Relaxed structures: amorphous SiO2/HfO2 with an oxide layer of 75% Gd and 25% Nb

Each slab has the added oxide between SiO2 below and HfO2 above. Learned potentials melted, quenched and relaxed it. DFT then relaxed only its middle, for up to 12 steps.

A slab (Gd6Hf24Nb2O110Si24), relaxed in r2SCAN:
166
Lattice="10.5 0 0 0 10.5 0 0 0 30" pbc="T T F"
O 3.967 4.629 5.467
O 3.258 1.998 5.702
O 1.226 3.705 5.758
O 4.621 7.228 5.8
Si 2.859 3.557 6.061
O 6.643 5.344 6.13
Si 5.016 5.669 6.213
O 9.648 1.973 6.53
O 9.304 4.615 6.51
O 6.356 9.007 6.464
O 3.869 9.921 6.518
O 8.404 7.239 6.567
Si 10.417 3.417 6.74
Si 4.815 8.59 6.734
O 8.76 9.915 6.691
Si 3.644 0.997 6.949
Si 8.084 5.656 6.894
Si 7.81 8.662 7.096
Si 8.967 0.831 7.479
O 5.014 1.647 7.537
O 2.965 3.715 7.673
O 4.716 5.544 7.791
O 7.546 1.38 8.037
O 2.458 1.23 8.091
O 0.539 3.223 8.259
O 4.599 8.04 8.263
O 2.336 6.853 8.447
O 8.011 5.58 8.523
Si 2.073 2.758 8.625
Si 6.07 1.26 8.684
Si 3.93 6.607 8.689
O 7.625 8.585 8.729
O 9.85 0.458 8.773
O 5.637 10.237 9.053
O 10.43 6.488 9.247
O 0.984 8.976 9.338
Si 1.229 7.396 9.499
Si 9.058 5.767 9.748
Si 6.613 9.211 9.831
O 5.941 2.296 9.899
Si 0.223 10.237 9.957
O 2.472 3.062 10.126
O 4.052 6.212 10.255
O 9.45 4.377 10.501
O 1.294 0.628 10.825
O 6.073 8.042 10.821
O 8.214 6.559 10.879
O 7.405 10.201 10.854
O 1.734 7.222 11.015
O 9.836 9.622 11.166
Si 5.979 2.922 11.381
O 7.071 4.112 11.524
Si 2.886 3.462 11.63
Si 3.048 6.436 11.554
O 4.491 3.362 11.804
Si 7.078 7.227 11.815
Si 8.684 4.04 11.903
O 2.48 4.962 11.994
Si 8.476 9.758 11.976
Si 1.772 0.827 12.372
O 6.463 1.817 12.445
O 8.96 2.499 12.399
O 2.087 2.416 12.589
O 8.099 8.31 12.609
O 3.154 0.081 12.849
O 3.714 7.203 12.752
O 9.176 4.907 13.149
O 6.532 6.501 13.118
O 8.4 0.179 13.281
Si 7.833 1.686 13.281
O 0.627 0.307 13.42
O 5.717 0.599 14.401
Gd 8.774 6.771 14.359
Gd 4.707 6.595 14.532
Nb 4.041 0.029 14.594
O 7.83 2.249 14.794
Si 0.527 0.271 15.042
O 3.336 4.998 15.144
O 0.131 5.615 15.226
Gd 9.482 3.703 15.323
O 7.699 5.16 15.317
O 4.548 8.873 15.388
O 0.386 1.809 15.6
O 2.276 7.473 15.63
O 2.068 10.461 15.611
O 10.143 9.665 15.806
O 3.956 1.484 15.985
Nb 1.855 5.697 16.038
Gd 6.202 1.916 16.327
O 8.351 7.404 16.447
O 5.645 6.826 16.637
Hf 2.144 1.815 16.889
O 1.665 3.76 16.998
O 5.8 4.084 17.029
O 6.656 10.23 16.971
Hf 7.333 5.742 17.134
Hf 5.465 8.677 17.278
Gd 1.661 8.773 17.298
O 8.688 4.067 17.425
Gd 8.69 9.277 17.579
O 1.703 6.16 17.952
O 1.216 0.538 18.114
O 3.719 8.828 18.296
O 3.406 2.417 18.496
O 6.569 2.105 18.583
O 6.9 8.143 18.625
O 10.477 8.424 18.61
O 0.133 2.777 18.922
Hf 5.286 3.86 18.905
Hf 1.926 4.264 19.001
O 8.811 6.159 19.157
Hf 9.186 4.129 19.319
O 3.697 4.877 19.431
O 6.621 5.238 19.353
O 8.914 0.419 19.642
Hf 0.403 1.103 19.926
O 0.396 5.103 20.009
Hf 0.019 7.113 20.1
O 5.036 0.077 20.202
Hf 7.127 1.261 20.231
Hf 7.104 7.013 20.234
Hf 3.633 1.54 20.332
Hf 3.616 8.93 20.292
O 2.267 0.045 20.366
O 1.877 2.66 20.698
O 5.336 2.699 20.728
O 8.442 2.846 20.68
O 1.861 7.936 20.682
O 5.298 7.902 20.768
O 8.803 7.978 20.821
O 0.057 1.448 22.379
O 3.562 1.448 22.384
O 7.058 1.45 22.382
O 0.059 6.697 22.38
O 3.561 6.699 22.382
O 7.054 6.699 22.384
O 0.061 3.973 22.575
O 3.562 3.975 22.575
O 7.056 3.976 22.576
O 0.059 9.225 22.575
O 3.562 9.225 22.576
O 7.057 9.227 22.574
Hf 1.811 2.859 22.863
Hf 5.309 2.858 22.867
Hf 8.808 2.86 22.864
Hf 1.81 8.111 22.861
Hf 5.31 8.108 22.865
Hf 8.808 8.111 22.864
Hf 0.06 0.198 23.964
Hf 3.562 0.194 23.967
Hf 7.06 0.196 23.966
Hf 0.061 5.445 23.963
Hf 3.561 5.445 23.966
Hf 7.058 5.444 23.968
O 1.806 1.491 24.336
O 5.313 1.489 24.342
O 8.811 1.489 24.339
O 1.807 6.739 24.333
O 5.309 6.738 24.34
O 8.811 6.736 24.334
O 1.812 4.297 24.39
O 5.308 4.295 24.397
O 8.809 4.295 24.39
O 1.812 9.549 24.388
O 5.31 9.546 24.393
O 8.809 9.547 24.39

A slab (Gd6Hf24Nb2O110Si24), relaxed in r2SCAN:
166
Lattice="10.5 0 0 0 10.5 0 0 0 30" pbc="T T F"
O 2.502 4.258 5.354
O 5.231 5.897 5.576
O 10.445 3.09 5.772
Si 3.899 4.96 6.003
O 7.493 2.953 6.198
O 7.966 6.501 6.233
O 4.702 3.563 6.331
Si 1.437 3.488 6.367
Si 9.06 3.06 6.713
Si 6.396 6.218 6.72
O 0.376 6.528 6.746
O 2.119 2.193 7.031
O 3.147 6.063 6.976
Si 6.14 3.351 7.08
Si 9.309 6.097 7.116
O 9.16 4.525 7.357
O 5.918 7.503 7.576
O 9.197 1.808 7.746
O 1.319 4.409 7.727
O 6.425 4.864 7.657
Si 1.668 5.991 7.666
O 5.834 2.175 8.15
O 5.696 10.062 8.314
O 3.481 0.656 8.396
Si 2.323 1.757 8.584
O 9.209 6.753 8.564
Si 6.169 8.598 8.735
Si 5.029 0.92 8.814
O 7.749 8.847 8.927
O 0.892 1.212 9.105
O 1.892 6.64 9.146
Si 9.854 1.72 9.229
O 2.921 2.889 9.59
Si 8.996 7.989 9.556
O 9.621 3.206 9.87
O 5.29 8.184 10.008
O 0.071 8.461 9.994
O 9.203 0.619 10.201
O 4.928 1.399 10.402
Si 1.435 7.527 10.414
Si 3.949 2.639 10.834
O 2.678 8.508 10.789
O 4.734 4 11.138
O 6.626 5.733 11.065
O 8.475 7.653 11.056
Si 4.244 8.172 11.26
Si 9.494 3.645 11.408
O 9.091 5.185 11.632
O 1.069 6.609 11.691
O 4.184 6.566 11.661
Si 5.24 5.353 11.821
Si 7.948 6.314 11.793
O 0.596 3.644 11.894
Gd 10.02 10.096 11.926
O 3.054 2.357 12.15
O 8.442 2.71 12.215
O 4.765 9.158 12.382
O 0.837 1.094 12.629
Si 1.538 2.494 12.713
Nb 1.309 5.431 13.277
O 7.544 6.747 13.284
O 5.556 5.134 13.426
O 8.613 0.411 13.454
Si 7.982 1.907 13.579
O 9.796 8.594 13.691
O 6.434 1.64 14.056
O 1.589 3.427 14.06
O 2.647 6.218 14.206
Si 6.351 6.279 14.299
Gd 5.102 10.131 14.272
O 10.417 5.548 14.38
O 2.922 9.658 14.599
O 8.564 2.795 14.805
O 5.327 7.497 14.752
O 7.102 9.268 15.013
Nb 9.034 9.515 15.067
O 0.229 0.145 15.175
Si 1.63 9.924 15.496
O 7.007 5.992 15.738
Gd 10.403 3.583 15.806
Gd 3.418 7.404 15.985
O 4.373 1.854 16.098
O 1.317 8.423 16.094
Gd 6.693 2.396 16.272
O 8.883 8.063 16.446
Hf 6.628 7.939 16.54
O 5.05 9.387 16.649
O 2.149 0.335 16.78
O 8.446 0.337 16.768
O 1.924 2.999 16.935
O 9.746 5.385 16.877
Si 3.02 1.798 16.952
O 1.91 6.019 17.02
Hf 0.147 7.123 17.154
O 8.745 2.753 17.392
O 5.096 6.595 17.48
Si 8.999 1.23 17.976
O 6.33 1.34 18.197
O 0.071 0.997 18.452
O 3.395 1.202 18.501
O 0.228 8.77 18.542
O 6.724 8.833 18.452
O 6.615 3.999 18.602
Hf 1.822 4.729 18.572
Hf 5.185 10.23 18.55
O 3.637 3.757 18.667
Gd 8.764 4.783 18.726
O 3.361 9.053 18.705
O 0.164 3.622 18.791
Hf 1.662 10.246 18.9
Hf 5.009 5.229 18.968
O 0.373 6.239 19.134
O 3.092 6.078 19.541
O 8.519 1.363 19.588
O 8.447 6.776 19.675
Hf 6.737 2.429 20.032
Hf 10.486 2.337 20.234
Hf 10.255 7.807 20.228
Hf 7.012 8 20.247
Hf 3.487 2.412 20.256
O 5.473 6.649 20.282
Hf 3.605 7.81 20.27
O 1.712 1.106 20.399
O 5.152 1.227 20.361
O 5.208 9.14 20.609
O 8.711 3.611 20.701
O 1.773 3.693 20.672
O 5.152 3.784 20.713
O 1.683 8.794 20.66
O 8.723 9.053 20.761
O 3.453 2.563 22.335
O 6.956 2.566 22.333
O 10.456 2.563 22.334
O 3.455 7.814 22.337
O 6.959 7.815 22.336
O 10.457 7.814 22.336
O 3.46 5.09 22.53
O 6.961 5.092 22.528
O 10.462 5.091 22.531
O 3.459 10.339 22.53
O 6.96 10.341 22.528
O 10.46 10.339 22.53
Hf 1.71 3.975 22.82
Hf 5.21 3.977 22.818
Hf 8.71 3.977 22.818
Hf 1.709 9.226 22.822
Hf 5.21 9.227 22.82
Hf 8.709 9.227 22.82
Hf 3.461 1.312 23.919
Hf 6.961 1.313 23.917
Hf 10.46 1.312 23.918
Hf 3.462 6.56 23.921
Hf 6.962 6.561 23.92
Hf 10.462 6.562 23.921
O 1.711 0.164 24.345
O 5.212 0.165 24.343
O 8.71 0.165 24.344
O 1.706 2.605 24.293
O 5.207 2.606 24.289
O 8.707 2.606 24.29
O 1.713 5.413 24.345
O 5.213 5.415 24.344
O 8.711 5.415 24.344
O 1.707 7.855 24.296
O 5.208 7.856 24.292
O 8.71 7.856 24.294

A slab (Gd6Hf24Nb2O110Si24), relaxed in r2SCAN:
166
Lattice="10.5 0 0 0 10.5 0 0 0 29" pbc="T T F"
O 4.016 4.548 5.131
O 1.372 5.433 5.25
O 9.2 5.596 5.203
O 5.059 8.904 5.212
O 6.581 5.103 5.337
O 3.246 7.139 5.31
O 7.426 7.683 5.376
O 7.062 10.428 5.449
O 5.934 2.507 5.495
O 8.515 2.015 5.598
O 2.529 9.743 5.589
Si 2.9 5.617 5.718
O 0.161 3.307 5.771
Si 5.436 4.038 5.802
Si 7.759 6.128 5.785
O 0.315 0.647 5.901
Si 0.003 4.905 5.924
Si 3.629 8.592 5.882
Si 6.535 8.962 5.878
Si 7.073 1.446 6.028
Si 9.963 1.967 6.301
Si 1.467 10.311 6.674
O 2.956 5.472 7.343
O 5.168 4.098 7.417
O 7.894 6.068 7.396
O 0.84 8.974 7.392
O 10.377 5.223 7.523
O 3.792 8.636 7.518
O 6.391 8.9 7.517
O 7.075 1.338 7.647
O 2.117 0.875 7.747
O 9.82 1.981 7.921
O 5.305 6.587 7.877
Si 4.356 5.309 8.142
O 4.625 1.343 8.226
Si 5.158 8.145 8.259
Si 9.157 5.873 8.376
O 9.651 7.385 8.819
Si 10.472 8.796 8.819
Si 3.228 0.926 8.945
Si 6.082 1.669 8.879
O 9.6 10.165 9.044
Si 9.807 1.266 9.346
O 6.478 3.158 9.458
O 8.76 4.775 9.534
O 3.895 5.234 9.671
O 3.189 10.065 9.754
O 5.207 8.278 9.862
O 3.048 2.136 10.023
O 6.255 0.665 10.143
O 8.65 2.04 10.143
Si 7.901 3.49 10.2
O 0.599 1.54 10.276
O 0.751 8.728 10.301
O 1.574 4.092 10.694
O 7.262 6.697 10.834
Si 1.747 2.47 10.94
Si 2.878 5.046 10.933
Si 6.186 7.794 11.125
Gd 3.247 8.721 11.329
O 2.422 6.481 11.538
Si 6.278 0.173 11.675
O 7.762 3.868 11.738
O 6.844 9.152 11.691
Si 0.159 8.849 11.846
O 3.887 4.267 11.99
O 9.691 10.13 12.046
O 4.991 7.347 12.139
O 4.792 0.249 12.318
Gd 8.476 5.772 12.346
O 9.988 7.49 12.403
O 1.972 2.188 12.513
O 7.396 0.95 12.598
O 1.53 8.952 12.752
Si 8.867 0.507 13.119
Hf 4.839 5.54 13.174
Gd 3.896 1.949 13.486
O 9.729 1.8 13.575
O 0.262 4.891 13.579
O 6.754 5.756 13.715
Gd 1.331 6.912 13.753
O 3.376 6.306 14.184
Nb 10.349 3.336 14.543
O 8.64 10.106 14.498
O 4.691 3.943 14.565
O 5.773 0.219 15.341
O 3.185 0.93 15.256
O 8.827 3.897 15.317
Gd 3.043 4.87 15.845
Gd 6.829 4.934 15.766
Nb 7.462 0 15.957
O 1.15 3.15 15.958
O 1.569 6.865 16.102
O 7.676 6.808 16.418
Hf 4.048 10.249 16.51
O 7.928 1.651 16.598
O 4.761 8.378 16.587
O 4.888 5.723 16.681
Si 4.793 7.092 17.537
O 7.252 9.48 17.582
O 2.481 9.471 17.66
Hf 1.227 7.708 17.837
O 6.902 4.004 17.894
O 2.66 4.211 17.908
O 10.007 6.571 17.863
O 9.981 9.028 17.919
Hf 8.284 7.623 18.019
Hf 1.202 2.825 18.121
O 9.941 3.925 18.074
O 4.843 0.419 18.23
Hf 8.374 2.666 18.353
O 3.383 6.933 18.409
O 10.167 1.441 18.489
O 6.034 7.005 18.632
O 2.397 1.547 19
O 7.774 1.101 19.445
Hf 6.4 10.164 19.426
Hf 6.558 5.155 19.502
Hf 10.012 5.363 19.493
Hf 2.974 10.284 19.466
Hf 9.81 10.264 19.473
Hf 2.874 5.269 19.551
O 8.237 6.351 19.622
O 1.233 6.519 19.579
O 1.195 3.946 19.975
O 8.205 3.867 20.049
O 4.705 4.437 19.964
O 8.142 9.083 19.962
O 1.147 9.431 19.983
O 4.681 9.266 20.091
O 2.93 5.162 21.637
O 6.432 5.163 21.636
O 9.93 5.162 21.635
O 2.929 10.414 21.648
O 6.432 10.413 21.646
O 9.928 10.414 21.651
O 2.93 2.633 21.835
O 6.427 2.634 21.836
O 9.928 2.635 21.837
O 2.93 7.888 21.84
O 6.429 7.887 21.84
O 9.93 7.887 21.841
Hf 1.18 3.748 22.118
Hf 4.679 3.747 22.12
Hf 8.178 3.749 22.118
Hf 1.18 9.001 22.133
Hf 4.68 9 22.131
Hf 8.179 9.001 22.131
Hf 2.929 1.164 23.23
Hf 6.429 1.162 23.23
Hf 9.928 1.166 23.232
Hf 2.929 6.409 23.223
Hf 6.429 6.41 23.223
Hf 9.929 6.408 23.223
O 1.179 2.31 23.647
O 8.177 2.31 23.648
O 1.179 5.114 23.593
O 4.68 5.113 23.593
O 8.182 5.114 23.593
O 1.18 10.368 23.608
O 4.683 10.366 23.605
O 8.177 10.367 23.607
O 4.678 2.308 23.651
O 1.179 7.554 23.652
O 4.678 7.554 23.652
O 8.177 7.554 23.651

A slab (Gd6Hf24Nb2O110Si24), relaxed in r2SCAN:
166
Lattice="10.5 0 0 0 10.5 0 0 0 29" pbc="T T F"
O 6.726 3.791 5.009
O 4.233 2.712 5.079
O 1.91 1.123 5.468
O 9.252 4.657 5.505
Si 5.255 3.833 5.694
O 4.84 5.424 5.673
O 0.233 6.815 5.822
O 0.331 9.541 5.844
Si 3.357 1.663 5.995
Si 7.985 3.82 6.037
O 4.16 0.255 6.223
O 8.543 8.26 6.298
O 8.288 2.269 6.355
Si 10.364 5.351 6.46
Si 10.164 8.204 6.457
Si 1.011 0.326 6.57
O 1.026 4.237 6.603
O 6.202 9.382 6.697
O 4.175 7.852 6.829
Si 4.406 6.244 7.038
Si 4.647 9.438 7.076
O 10.489 1.35 7.275
O 2.946 2.609 7.276
O 5.408 3.419 7.291
O 7.623 4.59 7.427
O 3.037 5.492 7.429
Si 7.622 9.087 7.351
Si 8.918 1.454 7.594
Si 2.288 4.052 7.604
O 8.337 10.475 7.687
O 1.908 10.267 7.794
O 9.9 5.67 7.993
O 10.433 8.205 8.071
O 5.475 5.844 8.247
Si 6.268 4.406 8.28
O 4.267 9.809 8.617
O 7.386 8.302 8.736
O 8.599 2.178 8.991
Si 10.288 6.881 8.998
O 1.807 3.764 9.121
Si 2.77 10.311 9.149
O 2.745 1.268 9.846
O 6.346 3.898 9.77
O 1.217 6.741 9.782
Si 8.227 8.56 10.12
O 8.834 10.077 10.138
O 9.246 7.285 10.176
O 2.342 9.165 10.233
Si 8.24 1.135 10.251
Si 2.183 2.77 10.358
O 6.661 1.056 10.609
Si 2.046 7.669 10.82
O 3.326 3.54 11.229
O 3.461 6.958 11.182
O 1.011 2.658 11.442
O 7.305 8.418 11.428
O 9.014 1.677 11.564
Gd 5.449 3.352 11.619
Gd 5.643 9.952 11.747
O 1.238 7.797 12.218
O 5.556 5.603 12.332
Si 4.362 6.676 12.515
O 4.575 0.993 12.681
O 7.296 3.379 12.903
O 5.12 8.047 12.955
Gd 1.887 3.514 13.208
Gd 7.27 6.999 13.16
Nb 8.254 1.88 13.281
O 7.146 0.37 13.516
O 9.504 7.208 13.591
Si 0.413 7.946 13.597
O 3.316 6.124 13.685
O 2.236 1.074 13.849
O 3.874 3.055 13.948
O 10.138 1.576 14.027
O 0.451 9.52 13.985
Si 3.871 1.456 14.057
Si 0.837 0.497 14.487
O 1.264 7.157 14.835
O 0.436 3.973 14.939
O 7.455 5.865 15.19
Si 2.837 6.601 15.175
O 7.127 8.407 15.171
O 7.955 2.596 15.299
O 4.536 0.737 15.377
Gd 6.739 10.496 15.776
O 0.821 0.816 16.041
O 5.29 4.316 16.019
O 3.808 7.564 15.973
Hf 9.954 2.444 16.062
O 2.384 5.34 16.112
Hf 0.089 5.656 16.073
Si 7.503 7.195 16.167
Hf 7.184 4.18 16.284
O 8.685 0.645 16.593
O 2.773 2.491 16.618
O 9.098 7.221 16.602
O 9.262 4.367 16.73
Hf 3.753 4.089 17.207
Hf 3.636 0.937 17.4
O 6.485 6.985 17.402
O 2.952 9.542 17.621
O 5.578 9.771 17.734
O 0.574 6.31 17.887
Hf 4.295 8.017 17.904
O 10.367 2.241 18.027
O 5.01 2.338 17.965
O 0.239 9.341 18.127
O 7.032 4.134 18.293
Hf 9.436 0.401 18.412
O 4.313 5.939 18.362
Nb 9.621 7.551 18.629
O 8.312 9.119 18.8
O 2.63 3.851 18.934
O 2.547 0.991 19.148
O 7.7 1.086 19.248
Hf 6.297 5.915 19.319
O 8.298 6.473 19.318
Hf 1.757 9.601 19.413
Hf 6.278 2.551 19.509
O 2.939 7.961 19.465
Hf 1.183 2.611 19.561
Gd 2.024 5.889 19.606
Hf 6.55 9.76 19.567
O 5.645 7.887 19.822
O 0.174 0.705 20.075
O 5.344 0.784 20.111
O 0.305 4.28 20.131
O 0.302 7.76 20.105
O 5.432 4.286 20.161
O 1.407 2.546 21.702
O 6.657 2.548 21.701
O 1.404 6.036 21.703
O 6.656 6.038 21.703
O 1.403 9.537 21.699
O 6.652 9.541 21.698
O 4.129 2.538 21.902
O 9.378 2.54 21.895
O 4.127 6.036 21.902
O 9.377 6.039 21.899
O 4.124 9.534 21.895
O 9.376 9.54 21.89
Hf 5.238 0.786 22.183
Hf 10.49 0.789 22.181
Hf 5.244 4.288 22.189
Hf 10.493 4.289 22.186
Hf 5.239 7.786 22.185
Hf 10.49 7.788 22.182
Hf 2.655 2.535 23.289
Hf 7.905 2.538 23.285
Hf 2.653 6.033 23.29
Hf 7.905 6.038 23.288
Hf 2.652 9.532 23.286
Hf 7.904 9.538 23.281
O 1.356 0.79 23.655
O 3.797 0.78 23.708
O 6.608 0.792 23.655
O 9.049 0.786 23.706
O 1.36 4.288 23.663
O 3.803 4.284 23.715
O 6.611 4.291 23.665
O 9.052 4.287 23.709
O 1.356 7.785 23.658
O 3.798 7.786 23.713
O 6.608 7.793 23.656
O 9.049 7.792 23.707

A slab (Gd6Hf24Nb2O110Si24), relaxed in r2SCAN:
166
Lattice="10.5 0 0 0 10.5 0 0 0 30" pbc="T T F"
O 2.177 1.953 5.296
O 4.917 3.121 5.558
O 10.025 1.533 5.714
O 7.594 2.522 5.81
O 1.139 9.95 5.816
O 7.888 10.375 5.943
Si 1.027 1.058 6.074
Si 3.613 2.255 6.068
O 4.228 0.771 6.242
O 7.317 7.693 6.34
Si 8.544 1.323 6.358
Si 6.32 3.353 6.395
O 6.665 4.953 6.402
O 0.892 7.412 6.554
O 9.104 5.886 6.675
O 3.289 8.769 6.693
O 0.946 4.78 6.896
Si 1.653 8.799 6.863
Si 7.343 9.203 6.943
Si 7.544 6.204 6.982
Si 0.102 6.146 7.204
Si 4.272 9.977 7.212
O 5.803 9.532 7.334
O 3.107 3.1 7.369
O 1.308 1.248 7.679
O 6.145 2.661 7.873
Si 2.081 4.221 7.904
O 8.712 1.345 8.003
O 8.376 9.32 8.223
O 3.034 5.487 8.259
O 1.35 9.315 8.404
O 3.615 0.023 8.597
O 7.179 6.339 8.561
Si 2.012 0.276 8.791
O 10.498 6.438 8.784
Si 8.544 0.18 9.127
O 1.238 4.122 9.322
Si 5.726 3.064 9.425
O 5.461 4.776 9.431
Si 3.937 5.614 9.576
O 4.775 7.019 9.593
O 4.323 2.46 9.762
Si 6.233 6.298 9.814
O 7.227 0.232 10.029
Si 0.373 5.407 10.029
O 9.854 10.474 10
O 1.757 0.776 10.293
O 6.81 2.944 10.632
O 9.684 4.914 10.94
O 3.574 5.093 11.031
O 1.388 6.266 11.027
Si 0.241 0.76 11.067
Gd 3.897 1.026 11.31
O 6.756 6.521 11.287
O 10.226 2.181 11.431
Si 6.841 10.229 11.549
O 5.277 9.957 11.576
O 7.657 8.888 11.976
Si 2.391 5.537 12.089
Si 6.661 2.536 12.255
O 7.274 1.024 12.438
O 0.509 10.327 12.354
O 5.065 2.508 12.586
Si 7.129 7.477 12.586
Gd 9.946 3.778 12.783
O 1.772 4.228 12.796
O 2.657 1.217 13.11
O 7.573 3.476 13.223
O 3.078 6.5 13.222
O 8.323 6.649 13.344
Si 1.288 0.497 13.602
O 5.93 7.72 13.67
O 0.454 1.737 14.286
Gd 3.453 2.998 14.291
O 4.832 4.852 14.431
O 1.694 9.755 14.568
Si 3.666 5.969 14.668
Si 8.636 7.066 14.903
O 9.972 3.99 15.22
O 10.195 6.841 15.233
O 8.053 8.519 15.186
Gd 6.787 3.993 15.291
O 2.407 5.116 15.338
O 5.336 2.382 15.385
Nb 5.649 8.473 15.517
O 6.346 10.296 15.499
O 4.198 7.033 15.755
O 7.687 6.075 15.85
O 4.029 9.617 16.008
O 2.803 1.523 16.12
O 10.285 10.497 16.149
Hf 10.305 2.165 16.172
Hf 0.579 5.396 16.216
Nb 1.751 10.194 16.432
Hf 4.934 0.852 16.512
O 8.437 1.959 16.727
Gd 8.2 9.954 16.902
O 6.408 8.121 17.213
O 0.897 3.56 17.354
O 3.976 3.756 17.454
O 7.209 4.192 17.706
O 1.814 8.886 17.668
O 0.973 1.147 17.798
O 9.605 5.498 17.837
O 1.778 6.102 17.907
Hf 7.609 6.27 17.906
O 6.411 0.747 17.979
Hf 2.599 2.464 18.17
Hf 3.643 5.423 18.332
O 8.752 8.052 18.277
O 3.904 0.918 18.35
O 5.542 6.211 18.476
Hf 7.571 2.468 18.576
O 8.78 0.213 19.11
Hf 0.386 4.724 19.166
O 9.411 2.887 19.477
O 2.383 4.188 19.46
Hf 0.096 0.836 19.633
O 5.86 2.466 19.699
Hf 5.231 0.416 19.78
Gd 1.961 8.061 19.759
O 4.141 9.142 19.77
Hf 5.53 7.712 19.929
O 1.932 1.844 19.994
Hf 8.712 8.726 20.085
O 6.732 9.387 20.103
O 0.394 6.429 20.243
O 3.776 6.493 20.22
O 7.474 6.81 20.166
O 0.221 9.42 20.195
O 7.423 4.179 21.134
O 0.385 4.063 21.196
O 4.201 1.335 21.344
O 3.967 3.979 21.387
O 0.048 1.539 21.489
O 7.483 1.651 21.485
Hf 2.216 3.118 21.577
Hf 5.741 3.093 21.66
Hf 9.071 3.1 21.717
O 2.127 7.529 22.021
O 5.629 7.528 22.015
O 9.142 7.525 22.02
Hf 0.399 5.991 22.219
Hf 3.899 5.995 22.218
Hf 7.404 5.992 22.217
O 2.148 5.006 22.716
O 5.649 5.009 22.715
O 9.148 5.002 22.725
O 2.132 10.1 22.697
O 5.638 10.101 22.686
O 9.132 10.095 22.7
Hf 0.378 0.698 23.245
Hf 3.879 0.701 23.234
Hf 7.381 0.7 23.246
O 2.138 2.036 23.4
O 5.637 2.036 23.402
O 9.139 2.032 23.418
Hf 2.135 8.431 23.826
Hf 5.636 8.437 23.821
Hf 9.138 8.428 23.828
O 0.389 7.177 23.964
O 3.889 7.181 23.958
O 7.389 7.183 23.955
O 0.384 9.618 24.546
O 3.891 9.622 24.538
O 7.378 9.621 24.546
